Relaxed structures: amorphous Ge25As14Se61

A learned potential made each cell by melting and quenching, and DFT then relaxed it at 0 K.

A cell of the glass, with its volume free (14 As, 25 Ge and 61 Se atoms), relaxed in r2SCAN+rVV10:
100
Lattice="14.461 0 0 0 14.461 0 0 0 14.461" pbc="T T T"
Ge 5.588 2.857 0.338
Se 13.955 7.246 0.32
As 9.741 9.892 0.274
Ge 7.666 14.051 0.399
Se 8.426 7.878 0.57
Se 0.489 11.015 0.887
Se 14.301 1.049 1.265
Se 5.789 0.694 1.369
Ge 12.748 2.808 1.455
Se 10.497 1.835 1.731
Se 11.652 9.589 1.691
As 8.048 11.006 1.768
Se 4.22 4.006 1.95
Ge 8.386 3.391 2.243
Se 9.029 13.214 2.234
Se 9.892 5.422 2.432
Se 6.01 5.636 2.659
Se 4.856 8.996 2.724
Ge 8.063 7.381 2.923
Se 2.231 13.714 2.918
Ge 3.489 1.673 2.973
Se 13.321 4.189 3.329
As 0.401 0.681 3.623
Se 2.32 6.39 3.627
Se 5.599 12.31 3.885
Ge 11.086 4.176 4.141
As 4.614 7.032 4.101
Se 9.143 9.335 4.144
As 10.982 1.693 4.166
Se 1.695 2.587 4.308
Se 1.164 10.982 4.506
As 8.601 1.163 4.692
Se 13.393 7.908 4.71
As 4.977 10.216 4.79
Se 12.213 12.971 4.794
Se 5.1 1.269 4.898
Ge 3.765 13.457 5.139
Ge 7.226 9.47 5.573
Ge 14.199 12.289 5.911
Ge 2.024 6.03 5.971
Ge 0.411 9.26 5.981
Se 8.214 3.016 6.144
Se 10.82 5.306 6.206
Se 3.852 4.569 6.439
As 9.038 13.685 6.354
Ge 12.878 6.415 6.469
Se 0.139 4.79 6.705
Se 7.101 7.347 6.725
As 11.42 13.731 6.941
Se 0.64 14.16 7.048
Se 11.826 1.725 7.064
As 4.146 1.436 7.245
Se 2.116 8.085 7.162
Se 5.524 13.901 7.517
Se 13.688 10.63 7.555
Se 7.372 10.838 7.566
Ge 9.622 2.24 7.894
Se 2.815 11.303 8.168
Se 12.33 7.732 8.366
Se 8.693 0.167 8.527
Se 5.686 2.652 8.633
Ge 6.808 8.773 8.585
As 4.763 4.889 8.68
As 1.1 12.773 9.039
Ge 4.264 12.843 9.217
Se 13.106 3.982 9.517
Se 4.627 8.445 9.55
Se 9.155 3.751 9.66
Se 2.771 4.541 10.024
Ge 13.001 6.28 10.104
Se 2.675 14.341 10.09
Se 8.138 8.397 10.505
Se 11.34 13.372 10.713
Se 5.808 11.977 10.777
Ge 11.165 3.971 10.89
Se 0.493 7.307 10.884
Ge 5.997 7.881 11.402
Se 6.206 5.54 11.725
Se 11.218 6.23 11.674
Se 2.103 10.304 11.666
Ge 3.968 4.805 12.066
Se 12.877 10.055 12.17
Ge 4.299 10.938 12.336
Ge 12.646 12.442 12.438
As 9.559 12.87 12.391
Se 0.227 13.609 12.47
Se 11.383 2.517 12.744
Se 4.252 2.565 12.849
Se 8.554 0.58 12.895
Ge 0.76 6.295 13.02
Se 0.298 3.991 13.271
Se 5.488 9.122 13.345
Ge 1.534 11.843 13.398
Se 3.074 6.484 13.484
As 12.472 4.279 13.972
Se 7.053 11.897 14.123
Se 3.724 12.466 14.068
Se 11.186 12.867 14.236
Se 7.68 3.842 14.393
Ge 13.342 9.532 14.439

A cell of the glass, with its volume free (14 As, 25 Ge and 61 Se atoms), relaxed in r2SCAN+rVV10:
100
Lattice="14.3905 0 0 0 14.3905 0 0 0 14.3905" pbc="T T T"
Ge 1.67 3.019 0.082
Ge 3.702 9.42 0.213
Se 6.806 12.501 0.385
Se 3.615 1.806 0.742
As 1.633 12.372 0.724
Se 1.548 5.284 0.754
Ge 5.069 3.657 1.009
Se 14.003 2.367 1.062
Se 5.777 8.688 1.064
Se 12.306 13.298 1.086
Se 7.149 2.569 1.216
As 0.215 10.369 1.202
Se 10.161 4.34 1.343
Ge 10.677 6.747 1.525
As 8.956 12.899 1.533
Se 12.999 7.196 1.579
Se 2.028 8.896 1.789
Se 9.764 10.75 2.352
As 7.989 4.492 2.469
Se 1.641 13.436 2.848
Ge 2.247 4.842 2.975
Se 4.634 4.977 2.987
Ge 5.803 9.784 3.19
Se 9.297 7.428 3.307
Se 4.441 11.635 3.432
As 12.687 14.26 3.411
Ge 0.394 11.421 3.518
Se 7.808 13.299 3.634
Se 1.527 2.757 3.834
Ge 13.449 6.67 3.899
Ge 7.907 10.904 3.862
Se 8.747 3.378 4.436
Se 1.405 6.591 4.359
Se 12.045 4.865 4.507
Se 5.324 1.455 4.614
Se 5.567 7.905 4.614
Se 12.845 12.221 4.573
As 10.531 0.444 4.814
Se 1.362 10.055 5.117
Ge 10.634 6.713 5.202
Ge 3.247 2.341 5.42
Se 12.5 8.285 5.358
Ge 3.17 11.757 5.57
Ge 6.78 2.966 5.737
Se 12.086 1.935 6.037
Se 8.095 10.474 6.216
Se 2.096 0.514 6.387
Ge 6.118 9.159 6.537
Se 5.713 4.911 6.559
Se 10.443 13.25 6.676
Se 9.054 6.506 6.833
As 3.553 4.064 7.161
Se 4.184 10.263 7.298
Se 5.827 13.569 7.253
Se 7.819 1.79 7.527
Ge 11.733 0.474 7.849
Ge 3.855 0.304 7.984
As 9.498 3.328 8.301
As 11.241 8.374 8.382
Se 6.54 7.802 8.457
Se 14.298 10.847 8.61
Se 13.95 0.054 8.669
Se 4.06 2.488 8.894
Se 11.29 6.086 9.108
As 4.264 7.903 9.232
As 5.581 12.183 9.259
Se 13.876 3.561 9.382
Se 10.436 1.486 9.591
Se 0.559 7.341 9.652
Ge 13.271 9.004 9.693
Se 9.485 9.293 9.75
Se 3.429 13.226 9.783
Ge 13.537 12.576 10.042
Ge 13.339 5.712 10.247
Se 3.953 5.712 10.255
Se 11.218 12.676 10.418
Ge 8.469 3.898 10.566
Se 7.205 13.32 10.862
As 4.382 9.695 11.087
Se 7.729 6.163 11.186
Ge 10.756 10.511 11.307
Se 6.489 2.765 11.371
Ge 13.882 3.049 11.689
Ge 5.687 4.961 11.694
Se 6.616 9.52 11.935
Se 0.631 12.14 11.896
Se 12.709 9.376 11.983
Se 1.788 2.631 12.148
Se 12.485 1.168 12.189
Se 10.112 3.696 12.278
Se 13.383 5.195 12.594
Se 3.209 8.25 12.616
Ge 7.405 11.707 12.579
Se 9.577 10.972 13.277
As 1.336 13.984 13.262
As 8.765 5.191 13.584
Se 9.873 7.356 13.782
Se 4.955 5.487 13.891
Ge 13.58 0.424 14.174
Se 3.701 11.77 14.161

A cell of the glass, with its volume free (14 As, 25 Ge and 61 Se atoms), relaxed in r2SCAN+rVV10:
100
Lattice="14.4682 0 0 0 14.4682 0 0 0 14.4682" pbc="T T T"
Se 8.722 9.328 0.076
Se 1.166 4.691 0.192
Ge 2.681 6.462 0.575
Ge 6.752 10.592 0.611
Ge 1.48 0.624 0.859
Ge 9.123 3.958 0.886
Se 3.499 1.83 1.027
Se 7.859 12.674 1.03
As 12.441 1.534 1.074
Se 1.268 8.335 1.345
Se 10.628 5.842 1.697
Ge 2.542 3.768 1.948
As 13.583 7.087 1.912
Se 4.165 5.509 2.126
Ge 11.69 11.522 2.146
Se 5.576 9.499 2.318
Se 5.014 13.547 2.433
Se 12.899 3.331 2.589
Se 10.744 9.41 2.645
Se 13.919 10.936 2.576
Se 0.463 14.407 2.898
Se 5.94 2.385 3.517
Ge 4.871 11.465 3.475
Se 10.859 13.298 3.488
As 12.903 8.924 3.619
Ge 9.656 5.649 3.824
Se 7.561 6.76 3.782
Se 2.539 11.334 3.85
Ge 14.394 2.041 3.917
Ge 6.557 0.055 4.184
Se 1.812 3.49 4.191
Se 9.46 3.386 4.481
As 8.7 8.439 5.139
As 7.133 3.518 5.247
Se 4.188 7.969 5.152
Se 10.79 7.092 5.33
Se 6.351 11.266 5.342
Ge 2.699 9.703 5.556
Ge 11.783 12.701 5.604
Se 14.187 12.62 5.711
Se 12.912 1.627 5.758
Se 4.489 0.08 5.894
Se 0.89 8.505 6.454
Se 11.001 10.63 6.536
Se 13.874 5.177 6.622
Se 7.831 1.781 6.823
Ge 4.973 12.382 6.903
Se 10.746 14.317 6.986
Ge 14.253 0.117 7.11
Se 7.514 7.78 7.106
Se 1.731 1.498 7.217
Ge 3.05 7.449 7.416
Se 3.127 11.079 7.53
As 8.945 11.579 7.475
Ge 5.86 0.851 7.774
Ge 0.988 3.76 7.775
Se 2.984 4.953 7.779
Se 10.628 4.112 8.198
Ge 8.245 9.447 8.621
Ge 12.762 4.982 8.695
Se 6.209 13.177 8.791
As 14.056 11.315 8.931
As 11.614 8.466 8.993
As 10.364 12.988 9.006
Se 4.814 2.508 9.106
Se 13.892 13.703 9.369
Se 6.182 10.001 9.7
Se 8.913 0.351 9.756
Se 14.215 3.477 9.815
Se 7.8 3.732 10.071
Se 9.565 8.258 10.244
Se 1.798 8.544 10.166
Se 12.757 6.768 10.272
Se 12.261 10.387 10.294
As 10.133 3.919 10.531
As 10.78 1.507 10.71
Se 3.133 12.056 10.736
Ge 1.139 10.765 10.817
Ge 4.418 1.844 11.374
Se 2.094 1.349 11.594
Se 8.682 11.98 11.758
As 7.294 9.947 11.856
As 1.532 7.038 11.959
Ge 7.248 3.745 12.37
Ge 3.009 13.754 12.356
Se 5.316 14.348 12.357
Se 4.882 3.868 12.539
As 10.064 1.083 13.037
Se 0.253 10.769 13.012
Se 3.608 7.474 13.143
Se 5.401 10.739 13.128
Se 7.789 1.649 13.429
Se 8.37 5.447 13.517
Ge 0.221 8.492 13.542
Se 14.286 1.645 13.956
Se 11.242 3.028 13.976
Ge 9.362 11.584 14.001
Se 12.557 7.809 14.332
Se 11.616 12.148 14.314
Se 2.176 13.011 14.446

A cell of the glass, with its volume free (14 As, 25 Ge and 61 Se atoms), relaxed in r2SCAN+rVV10:
100
Lattice="14.3548 0 0 0 14.3548 0 0 0 14.3548" pbc="T T T"
Ge 2.077 3.88 0.372
Ge 1.833 11.509 0.59
Se 2.195 6.206 0.73
As 4.54 6.91 0.758
As 3.066 0.087 0.988
Se 13.168 0.383 1.011
Se 12.195 9.764 1.23
Se 8.459 11.333 1.258
Se 1.987 9.308 1.451
Se 5.589 4.908 1.614
Se 8.976 0.709 1.871
Se 5.085 0.293 2.303
Se 1.574 13.061 2.342
Se 5.315 10.565 2.413
Se 1.787 2.683 2.467
As 13.109 8.008 2.541
Ge 10.254 10.305 2.474
Ge 13.874 1.846 2.769
Se 12.27 3.563 2.939
As 10.93 6.719 2.956
Ge 8.822 12.97 2.953
Se 9.183 8.309 3.135
As 3.318 9.752 3.46
Ge 5.301 12.641 3.575
Se 3.949 7.407 3.72
Se 10.775 12.102 3.958
Se 7.437 2.806 4.238
Se 0.745 5.673 4.36
Se 13.553 9.167 4.588
Se 14.2 0.553 4.756
Se 7.296 12.975 4.772
Ge 12.961 4.77 4.922
As 9.587 3.248 5.224
Se 3.52 12.704 5.166
Se 3.926 3.927 5.291
Se 11.317 6.411 5.312
Ge 3.52 1.179 5.529
Se 7.264 6.485 5.504
As 1.018 7.8 5.469
Se 10.262 0.916 5.585
Ge 5.155 7.525 5.796
Ge 6.057 3.322 6.115
Ge 12.489 1.336 6.286
Se 5.876 9.721 6.286
As 10.376 9.806 6.755
Ge 4.03 11.072 6.878
Se 5.744 1.06 7
Se 12.976 3.549 6.964
Se 12.275 11.222 7.003
Se 1.688 10.635 7.056
Se 9.117 3.929 7.51
Ge 2.806 4.56 7.535
As 7.029 5.083 7.505
Se 2.213 1.081 7.662
Se 4.1 6.765 7.724
Se 0.269 7.217 7.72
Se 10.995 8.041 8.193
Se 9.015 13.278 8.28
Se 12.843 0.398 8.421
Se 5.13 12.374 8.501
Ge 11.374 12.838 8.457
Ge 1.504 8.964 8.75
Ge 4.191 1.577 8.839
Se 4.498 3.82 9.314
Se 3.655 8.972 9.861
Se 7.839 9.761 9.871
Se 1.285 13.12 10.04
Ge 9.651 8.242 10.116
Ge 8.987 11.844 10.172
Se 0.756 2.555 10.321
Se 8.832 5.967 10.313
Ge 3.65 12.722 10.306
Se 12.429 5.381 10.528
Se 14.248 9.439 10.498
Se 11.293 11.986 10.715
Se 4.648 0.456 10.904
Se 1.997 6.062 11.009
Ge 0.196 4.635 11.291
Ge 1.163 11.233 11.47
As 3.547 10.606 11.646
Se 12.162 1.35 11.963
Se 7.668 12.43 12.055
Se 10.772 8.761 12.169
As 0.141 1.484 12.407
Ge 11.85 6.69 12.448
Ge 1.295 7.984 12.415
Se 8.394 0.248 12.558
Ge 8.527 5.62 12.625
As 5.126 6.617 12.664
Se 7.482 3.468 12.801
Se 3.668 2.856 13.285
Se 7.248 7.417 13.501
Se 14.306 11.464 13.489
Se 14.243 3.718 13.616
Ge 5.483 4.397 13.647
Se 13.751 7.056 13.743
Se 10.51 5.324 13.874
Se 3.73 12.495 13.945
As 11.449 1.716 14.251
As 10 14.055 14.282

A cell of the glass, with its volume free (14 As, 25 Ge and 61 Se atoms), relaxed in r2SCAN+rVV10:
100
Lattice="14.302 0 0 0 14.302 0 0 0 14.302" pbc="T T T"
Se 1.985 11.16 0.047
Se 6.392 1.455 0.064
Se 3.527 4.925 0.11
Se 12.488 7.069 0.189
Se 4.439 8.632 0.206
Ge 6.876 8.67 0.338
Ge 12.263 13.531 0.277
Ge 8.147 12.17 0.407
Se 7.174 6.37 1.019
Se 0.004 3.637 1.066
As 0.182 9.9 1.214
Se 14.211 0.136 1.339
Ge 4.821 6.526 1.279
Se 1.482 7.94 1.549
Se 8.998 3.295 1.656
Ge 4.738 10.818 1.716
Se 11.389 11.811 1.675
As 2.038 4.649 2.034
Se 7.29 10.281 2.052
Ge 9.848 1.159 2.166
As 3.06 2.345 2.21
Se 4.592 13.54 2.307
Ge 6.205 1.048 2.387
Se 10.39 5.823 3.041
Se 8.128 14.298 3.346
Se 11.814 1.049 3.497
Se 5.117 2.898 3.463
Se 4.436 6.694 3.571
Ge 2.675 8.334 3.632
As 8.419 4.555 3.703
Ge 12.139 12.952 3.659
Ge 14.044 6.624 3.841
Se 1.676 1.44 3.929
Se 3.603 10.445 3.898
Se 12.51 8.74 4.024
Se 14.292 12.291 4.195
Ge 10.594 7.599 4.572
Se 8.683 8.976 5.007
Se 13.055 4.78 5.339
Se 9.137 3.028 5.469
Se 1.329 7.811 5.458
Se 10.931 12.066 5.482
Se 2.745 4.649 5.602
As 2.875 2.235 5.871
As 13.079 11.201 6.183
Se 6.859 5.976 6.334
Ge 0.633 4.426 6.642
Se 3.063 13.225 6.613
Se 10.681 6.483 6.748
Ge 8.537 7.562 6.895
Se 6.974 13.662 6.883
Ge 7.88 4.019 7.236
Se 0.903 2.157 7.293
Se 13.506 13.104 7.652
Se 5.394 10.414 7.79
Se 5.976 2.743 7.882
Ge 5.036 12.748 7.933
Ge 12.545 7.936 7.951
As 9.198 10.649 8.032
Se 10.182 0.943 8.124
Ge 1.403 12.679 8.254
Se 0.841 5.933 8.472
Se 11.525 10.198 8.48
Se 1.412 10.282 8.705
Ge 8.29 13.99 8.886
Se 8.236 8.618 8.961
As 3.352 1.067 9.139
Se 9.181 4.572 9.146
Se 3.622 7.201 9.17
Ge 3.689 9.587 9.18
Se 12.838 3.13 9.414
As 5.88 6.456 9.555
Ge 5.396 4.016 9.841
Ge 9.607 2.351 9.984
Se 8.779 11.971 10.012
Se 1.395 14.257 10.035
Ge 13.499 5.318 10.052
Se 4.857 13.631 10.093
Se 11.948 7.063 10.208
Se 7.718 1.075 10.739
Se 3.446 2.893 10.704
As 11.683 2.34 11.399
Se 3.992 10.297 11.417
As 1.644 10.596 11.755
Se 6.684 4.012 11.887
Se 0.676 5.057 11.927
As 6.252 6.361 12.039
Se 8.587 7.069 12.03
Se 1.089 8.315 12.197
As 7.768 9.308 12.43
Se 13.368 12.88 12.551
Se 11.27 4.29 12.745
Se 2.929 0.257 13.1
Se 6.09 12.108 13.168
As 13.383 9.001 13.352
Se 9.546 10.548 13.371
Ge 13.394 5.02 13.639
Ge 1.034 13.344 13.89
Se 10.393 0.626 14.166
Ge 4.957 13.853 14.241

A cell of the glass, with its volume free (14 As, 25 Ge and 61 Se atoms), relaxed in r2SCAN+rVV10:
100
Lattice="14.4543 0 0 0 14.4543 0 0 0 14.4543" pbc="T T T"
Se 7.206 6.297 0.121
Se 7.819 10.02 0.284
Se 14.056 8.307 0.488
Ge 12.079 14.417 0.529
Se 10.486 4.144 0.606
Ge 11.685 8.521 0.597
Se 11.125 10.834 0.616
Se 13.543 1.819 0.677
Se 3.978 1.58 0.923
As 9.286 2.098 1.204
As 2.195 11.116 1.849
Se 4.622 11.149 1.774
As 0.944 4.029 1.905
Se 1.777 13.475 2.105
Se 2.194 6.097 2.315
Ge 8.049 7.215 2.284
Se 10.721 7.364 2.303
Se 13.252 5.037 2.477
Ge 0.032 7.032 2.47
Ge 11.807 13.476 2.811
Se 4.87 3.892 2.945
Ge 5.76 1.4 3.045
Se 8.203 4.792 2.999
Se 9.492 12.966 3.142
Se 13.227 11.689 3.309
Se 1.023 2.62 3.894
Se 5.075 7.436 3.927
Se 14.322 8.658 4.211
Se 11.981 0.759 4.454
Ge 3.265 2.898 4.505
Se 4.292 0.836 4.933
Ge 5.395 5.291 4.928
As 6.814 8.754 4.889
Se 2.972 10.515 4.871
Se 6.322 12.544 5.185
Ge 10.157 13.895 5.256
As 7.835 4.956 5.351
Se 8.505 7.222 5.642
Ge 12.769 10.999 5.631
Se 3.462 4.555 6.177
As 14.44 7.376 6.241
Se 8.602 0.898 6.311
Se 12.031 7.45 6.296
Ge 4.792 11.11 6.338
Se 10.791 12.077 6.632
Se 0.008 12.781 6.594
Ge 1.717 11.046 6.812
Se 5.918 9.193 7.105
Ge 7.177 13.63 7.122
Se 0.671 9.149 7.813
Se 0.466 2.027 8.023
Se 3.475 12.011 8.098
Se 10.403 4.354 8.156
As 6.209 3.122 8.261
Se 6.455 5.563 8.356
Ge 11.378 6.513 8.379
Se 5.557 0.182 8.539
Se 3.074 6.473 8.684
Se 8.037 12.166 8.764
As 13.524 12.195 8.862
As 0.394 4.196 9.05
Ge 8.58 5.447 9.31
Se 9.502 7.693 9.268
Se 12.412 14.217 9.484
As 2.839 4.273 9.699
Ge 0.199 0.552 9.906
Se 13.097 6.882 10.051
Se 1.079 12.799 10.105
As 6.924 13.674 10.34
Ge 7.082 2.691 10.447
Se 8.642 0.883 10.567
As 3.854 7.227 10.837
As 11.807 8.736 10.836
Se 2.216 9.028 10.91
Ge 14.02 3.515 11.284
Se 11.787 2.693 11.491
Se 8.235 4.519 11.47
Se 7.113 8.652 11.467
Se 9.967 11.424 11.545
Se 5.116 1.842 11.718
Se 0.968 1.643 11.836
Se 2.885 5.304 11.913
Se 13.564 9.955 11.957
Se 4.853 11.58 12.246
Ge 8.907 9.617 12.671
Ge 3.214 9.988 12.808
Se 10.591 7.772 12.889
Ge 11.952 11.412 12.939
Se 13.165 13.399 13.135
Se 13.95 4.95 13.198
Ge 12.269 3.318 13.748
Ge 6.417 8.311 13.752
Ge 5.896 1.343 13.881
Se 1.564 11.285 13.946
Se 10.041 0.572 13.952
Se 4.066 8.136 14.057
Se 7.453 3.01 14.372
Ge 4.751 12.624 14.384
Se 6.857 13.7 14.431
As 2.734 14.087 14.447
